Relaxed point defects in Zr7O11N2 (P1)

Each is one defect in a periodic cell, named by the atoms that it adds and removes. Nearby atoms may have rearranged, and its site needn't be the most stable one. Unless it was free, the lattice is the bulk crystal's, which may come from another functional.

V in place of one Zr atom (N8O44VZr27, charge -2, atomic moments summing to 1.2 μB), relaxed in HSE06:
80
Lattice="5.6535 -1.7176 -7.5088 5.6558 -7.7042 0.0214 -10.5047 -7.7318 -0.0679" pbc="T T T"
Zr -4.847 -9.448 -7.562
Zr 3.219 -9.49 -7.523
Zr 0.618 -11.722 -7.215
O -0.542 -8.124 -7.173
Zr 2.97 -3.932 -7.198
O 7.621 -8.247 -7.038
O 6.867 -5.684 -6.963
O 4.389 -13.216 -6.832
O -3.409 -10.828 -6.695
O 4.812 -10.678 -6.687
O -3.228 -8.192 -6.662
O 4.778 -8.086 -6.647
O 1.684 -13.416 -6.539
O 4.348 -5.494 -6.367
Zr -1.862 -14.4 -6.194
Zr 0.539 -6.678 -6.194
O -0.218 -15.851 -6.134
O 2.385 -10.853 -6.061
O 2.17 -8.208 -6.099
O 4.65 -2.984 -6.054
Zr 6.324 -9.414 -5.769
Zr -1.696 -9.403 -5.704
O -0.111 -10.722 -5.567
O 2.201 -3.026 -5.471
Zr 5.957 -4.515 -5.422
V 3.958 -11.93 -5.198
Zr 1.342 -14.746 -5.013
Zr 3.714 -7.123 -4.984
O -0.358 -13.552 -4.915
O 2.112 -5.852 -4.921
O -2.858 -13.241 -4.63
O -0.368 -5.66 -4.596
Zr 1.48 -9.672 -4.5
O -0.177 -8.282 -4.544
O 7.96 -8.188 -4.444
Zr 3.891 -1.873 -4.418
O 5.514 -10.864 -4.272
O 5.378 -8.324 -4.199
O -2.737 -8.205 -4.208
O -2.29 -10.665 -4.15
O -2.909 -5.667 -4.011
O 5.143 -5.802 -3.876
O -4.985 -10.981 -3.792
O 3.062 -10.864 -3.681
Zr -1.201 -12.363 -3.466
Zr 1.124 -4.709 -3.45
N -5.289 -8.349 -3.448
N 2.801 -8.304 -3.423
Zr 6.82 -6.969 -3.082
Zr -1.311 -6.907 -3.144
O 0.63 -10.707 -2.839
Zr -3.603 -9.535 -2.775
Zr 4.452 -9.561 -2.728
O 3.125 -2.88 -2.745
O 0.519 -13.3 -2.37
O 2.907 -5.499 -2.313
Zr -3.474 -4.442 -2.261
N -2.066 -13.898 -2.174
Zr -5.903 -12.134 -2.218
N 0.396 -6.288 -2.082
O -1.609 -8.627 -1.779
O 0.652 -3.493 -1.832
O -1.69 -11.338 -1.741
O 0.912 -0.842 -1.744
Zr -5.898 -7.326 -1.606
Zr 2.233 -7.283 -1.577
O -4.671 -13.707 -1.376
O -4.19 -11.1 -1.428
O -2.312 -6.035 -1.352
O -1.874 -3.36 -1.32
N -4.177 -8.468 -0.954
N 3.958 -8.461 -0.947
Zr -0.229 -10.261 -0.795
Zr 2.21 -2.543 -0.799
Zr -0.488 -4.872 -0.699
Zr -2.8 -12.559 -0.531
O 1.319 -8.857 -0.545
O -6.827 -8.834 -0.515
N -6.663 -11.5 -0.243
N -4.274 -3.784 -0.204

V in place of one Zr atom (N8O44VZr27, charge -3, atomic moments summing to 3.4 μB), loosely relaxed in HSE06:
80
Lattice="5.6535 -1.7176 -7.5088 5.6558 -7.7042 0.0214 -10.5047 -7.7318 -0.0679" pbc="T T T"
Zr 0.641 -11.68 -7.247
Zr 2.955 -3.957 -7.237
O -0.463 -8.239 -7.136
O 7.615 -8.246 -7.061
O 4.391 -13.407 -6.898
O 6.858 -5.695 -6.899
O -3.381 -10.827 -6.716
O -3.24 -8.189 -6.695
O 4.88 -10.698 -6.577
O 4.811 -8.102 -6.646
O 1.643 -13.414 -6.542
O 4.346 -5.504 -6.357
Zr -1.866 -14.417 -6.194
Zr 0.524 -6.666 -6.187
O -0.238 -15.88 -6.148
O 2.253 -10.805 -6.083
O 2.192 -8.192 -6.089
O 4.681 -3 -6.082
Zr -1.71 -9.414 -5.742
Zr 6.312 -9.418 -5.687
O -0.185 -10.772 -5.567
O 2.244 -3.027 -5.541
Zr 5.963 -4.512 -5.399
V 3.745 -12.094 -5.298
Zr 1.336 -14.77 -5.026
Zr 3.676 -7.138 -4.998
O -0.371 -13.603 -4.891
O 2.114 -5.822 -4.925
O -2.855 -13.257 -4.614
Zr 1.465 -9.681 -4.499
O -0.181 -8.261 -4.542
O -0.354 -5.57 -4.549
Zr 3.886 -1.887 -4.455
O 7.946 -8.204 -4.437
O -2.35 -10.696 -4.187
O -2.734 -8.245 -4.238
O 5.325 -8.232 -4.187
O 5.821 -10.634 -4.047
O -2.98 -5.762 -3.933
O 5.149 -5.752 -3.869
O -5.024 -10.96 -3.797
O 3.075 -10.88 -3.671
Zr -1.205 -12.349 -3.486
N -5.306 -8.356 -3.476
Zr 1.215 -4.642 -3.463
N 2.763 -8.311 -3.428
Zr -1.303 -6.935 -3.175
Zr 6.813 -6.953 -3.074
O 0.597 -10.737 -2.883
Zr -3.623 -9.555 -2.808
Zr 4.445 -9.563 -2.755
O 3.06 -2.957 -2.799
O 0.48 -13.274 -2.328
O 2.911 -5.544 -2.331
N -2.081 -13.885 -2.156
Zr -5.931 -12.144 -2.229
Zr -3.52 -4.421 -2.234
N 0.363 -6.184 -2.115
O -1.747 -11.298 -1.802
O -1.484 -8.578 -1.835
O 0.908 -0.858 -1.751
O 0.674 -3.577 -1.733
Zr -5.891 -7.327 -1.62
Zr 2.195 -7.311 -1.579
O -4.239 -11.117 -1.456
O -4.708 -13.729 -1.388
O -2.229 -5.98 -1.403
O -1.819 -3.409 -1.343
N 3.938 -8.455 -0.963
N -4.152 -8.447 -1.029
Zr -0.329 -10.229 -0.77
Zr 2.204 -2.559 -0.789
Zr -2.842 -12.52 -0.567
O -6.806 -8.871 -0.586
O 1.305 -8.891 -0.623
Zr -0.459 -4.902 -0.621
N -6.693 -11.525 -0.253
N -4.265 -3.789 -0.204
Zr -2.398 -7.848 -0.023
Zr 0.001 -0.01 -0.008
